Relaxed structures from a DFT study of the gas-phase ligand exchange RhF6 + Si2H6 → RhHF5 + SiH3SiH2F

They can include metastable forms and fragments. Learned potentials proposed many of the starting structures.

The reactants' complex (6 F, 6 H, 1 Rh and 2 Si atoms, quartet), relaxed in ωB97X-D3(BJ):
15
pbc="F F F"
Rh -0.572 2.524 0.502
F 0.808 1.228 -0.369
F -1.79 3.614 1.267
F 0.457 3.987 0.041
F -1.361 2.541 -1.128
F -1.565 0.999 0.936
F 0.395 2.295 2.016
Si 0.61 -0.477 -0.377
H 1.856 -0.837 -1.085
H 0.585 -0.788 1.063
H -0.632 -0.634 -1.153
Si 0.332 -3.315 -0.423
H -0.961 -3.589 0.249
H 1.5 -3.85 0.32
H 0.336 -3.697 -1.857
